Relaxed surfaces of TiV3 (P4/nmm)

Miller indices refer to the conventional cell with roughly a = 3.0 Å, c = 12.6 Å. A slab's termination, or an adsorbate's site, needn't be the most stable one. Unless it was free, the lattice is the bulk crystal's, which may come from another functional.

A (110) slab (8 Ti and 24 V atoms), relaxed in RPBE:
32
Lattice="4.3101 0 0 0 12.7351 0 0 0 21.1652" pbc="T T F"
Ti 1.078 1.019 7.358
Ti 3.233 11.716 7.358
V 3.233 2.74 7.515
V 1.078 4.135 7.527
V 3.233 8.6 7.527
V 1.078 9.995 7.515
V 3.233 5.6 7.565
V 1.078 7.135 7.565
Ti 3.233 0.922 9.349
Ti 1.078 11.813 9.349
V 1.078 2.55 9.473
V 3.233 4.04 9.544
V 1.078 5.59 9.533
V 3.233 7.145 9.533
V 1.078 8.695 9.544
V 3.233 10.185 9.473
V 1.078 4.04 11.621
V 3.233 5.59 11.632
V 1.078 7.145 11.632
V 3.233 8.695 11.621
V 3.233 2.55 11.692
V 1.078 10.185 11.692
Ti 1.078 0.922 11.816
Ti 3.233 11.813 11.816
V 1.078 2.74 13.65
V 3.233 4.135 13.638
V 1.078 5.6 13.6
V 3.233 7.135 13.6
V 1.078 8.6 13.638
V 3.233 9.995 13.65
Ti 3.233 1.019 13.808
Ti 1.078 11.716 13.808

A (110) slab with H added as an adsorbate (1 H, 16 Ti and 48 V atoms), relaxed in RPBE with the first 32 atoms held:
65
Lattice="8.6202 0 0 0 12.7351 0 0 0 21.1652" pbc="T T F"
Ti 1.078 1.019 6.108
Ti 5.388 1.019 6.108
Ti 3.233 11.716 6.108
Ti 7.543 11.716 6.108
V 3.233 2.74 6.265
V 7.543 2.74 6.265
V 1.078 4.135 6.277
V 5.388 4.135 6.277
V 3.233 5.6 6.315
V 7.543 5.6 6.315
V 1.078 7.135 6.315
V 5.388 7.135 6.315
V 3.233 8.6 6.277
V 7.543 8.6 6.277
V 1.078 9.995 6.265
V 5.388 9.995 6.265
Ti 3.233 0.922 8.099
Ti 7.543 0.922 8.099
Ti 1.078 11.813 8.099
Ti 5.388 11.813 8.099
V 1.078 2.55 8.223
V 5.388 2.55 8.223
V 3.233 10.185 8.223
V 7.543 10.185 8.223
V 3.233 4.04 8.294
V 7.543 4.04 8.294
V 1.078 5.59 8.283
V 5.388 5.59 8.283
V 3.233 7.145 8.283
V 7.543 7.145 8.283
V 1.078 8.695 8.294
V 5.388 8.695 8.294
V 3.239 2.553 10.436
V 7.552 2.557 10.435
V 1.083 4.043 10.362
V 5.393 4.039 10.366
V 3.231 5.587 10.375
V 7.546 5.589 10.377
V 1.076 7.149 10.368
V 5.387 7.147 10.384
V 3.227 8.697 10.376
V 7.547 8.704 10.374
V 1.082 10.179 10.444
V 5.38 10.18 10.436
Ti 1.084 0.924 10.562
Ti 5.396 0.924 10.558
Ti 3.227 11.815 10.562
Ti 7.548 11.8 10.572
V 1.086 5.626 12.339
V 5.39 5.608 12.348
V 3.207 7.125 12.349
V 7.537 7.132 12.338
V 1.091 2.736 12.395
V 5.393 2.741 12.389
V 3.227 4.142 12.386
V 7.563 4.135 12.385
V 5.379 8.566 12.395
V 3.291 10.014 12.387
V 7.547 10 12.432
V 1.07 8.66 12.45
Ti 5.41 11.731 12.545
Ti 3.234 1.013 12.555
Ti 7.568 1.028 12.552
Ti 1.062 11.665 12.601
H 0.429 10.037 13.606

A (110) slab with H added as an adsorbate (1 H, 16 Ti and 48 V atoms), relaxed in RPBE with the first 32 atoms held:
65
Lattice="8.6202 0 0 0 12.7351 0 0 0 21.1652" pbc="T T F"
Ti 1.078 1.019 6.108
Ti 5.388 1.019 6.108
Ti 3.233 11.716 6.108
Ti 7.543 11.716 6.108
V 3.233 2.74 6.265
V 7.543 2.74 6.265
V 1.078 4.135 6.277
V 5.388 4.135 6.277
V 3.233 5.6 6.315
V 7.543 5.6 6.315
V 1.078 7.135 6.315
V 5.388 7.135 6.315
V 3.233 8.6 6.277
V 7.543 8.6 6.277
V 1.078 9.995 6.265
V 5.388 9.995 6.265
Ti 3.233 0.922 8.099
Ti 7.543 0.922 8.099
Ti 1.078 11.813 8.099
Ti 5.388 11.813 8.099
V 1.078 2.55 8.223
V 5.388 2.55 8.223
V 3.233 10.185 8.223
V 7.543 10.185 8.223
V 3.233 4.04 8.294
V 7.543 4.04 8.294
V 1.078 5.59 8.283
V 5.388 5.59 8.283
V 3.233 7.145 8.283
V 7.543 7.145 8.283
V 1.078 8.695 8.294
V 5.388 8.695 8.294
V 3.235 2.549 10.43
V 7.546 2.556 10.436
V 1.08 4.038 10.362
V 5.387 4.038 10.369
V 3.23 5.585 10.388
V 7.541 5.587 10.383
V 1.084 7.136 10.391
V 5.381 7.151 10.376
V 3.23 8.694 10.372
V 7.546 8.691 10.367
V 1.078 10.18 10.434
V 5.391 10.187 10.442
Ti 1.082 0.93 10.56
Ti 5.395 0.926 10.572
Ti 3.235 11.818 10.556
Ti 7.551 11.819 10.556
V 3.286 7.127 12.345
V 5.412 2.748 12.406
V 1.107 2.756 12.398
V 3.214 4.122 12.389
V 7.529 4.127 12.387
V 1.078 5.634 12.399
V 5.381 5.596 12.352
V 7.536 7.129 12.351
V 1.085 8.539 12.43
V 5.372 8.634 12.405
V 3.227 10.001 12.391
V 7.536 9.996 12.376
Ti 1.086 11.704 12.543
Ti 3.242 1.022 12.553
Ti 7.56 1.027 12.556
Ti 5.395 11.705 12.564
H 0.442 7.069 13.486

A (110) slab with H added as an adsorbate (1 H, 16 Ti and 48 V atoms), relaxed in RPBE with the first 32 atoms held:
65
Lattice="8.6202 0 0 0 12.7351 0 0 0 21.1652" pbc="T T F"
Ti 1.078 1.019 6.108
Ti 5.388 1.019 6.108
Ti 3.233 11.716 6.108
Ti 7.543 11.716 6.108
V 3.233 2.74 6.265
V 7.543 2.74 6.265
V 1.078 4.135 6.277
V 5.388 4.135 6.277
V 3.233 5.6 6.315
V 7.543 5.6 6.315
V 1.078 7.135 6.315
V 5.388 7.135 6.315
V 3.233 8.6 6.277
V 7.543 8.6 6.277
V 1.078 9.995 6.265
V 5.388 9.995 6.265
Ti 3.233 0.922 8.099
Ti 7.543 0.922 8.099
Ti 1.078 11.813 8.099
Ti 5.388 11.813 8.099
V 1.078 2.55 8.223
V 5.388 2.55 8.223
V 3.233 10.185 8.223
V 7.543 10.185 8.223
V 3.233 4.04 8.294
V 7.543 4.04 8.294
V 1.078 5.59 8.283
V 5.388 5.59 8.283
V 3.233 7.145 8.283
V 7.543 7.145 8.283
V 1.078 8.695 8.294
V 5.388 8.695 8.294
V 3.228 2.55 10.446
V 7.554 2.562 10.437
V 1.08 4.044 10.394
V 5.384 4.038 10.364
V 3.227 5.588 10.386
V 7.541 5.592 10.378
V 1.076 7.149 10.374
V 5.385 7.148 10.382
V 3.234 8.694 10.362
V 7.545 8.695 10.362
V 1.086 10.18 10.433
V 5.396 10.18 10.437
Ti 1.077 0.918 10.553
Ti 5.397 0.931 10.558
Ti 3.243 11.812 10.557
Ti 7.551 11.809 10.557
V 3.214 7.128 12.343
V 7.53 7.141 12.344
V 5.38 2.72 12.398
V 1.086 2.777 12.45
V 3.296 4.131 12.393
V 7.513 4.147 12.384
V 1.068 5.591 12.4
V 5.373 5.619 12.365
V 1.088 8.591 12.384
V 5.396 8.596 12.389
V 3.241 9.998 12.391
V 7.56 9.992 12.397
Ti 7.576 1.019 12.543
Ti 1.086 11.716 12.547
Ti 5.402 11.724 12.548
Ti 3.225 1.012 12.554
H 0.427 4.183 13.537
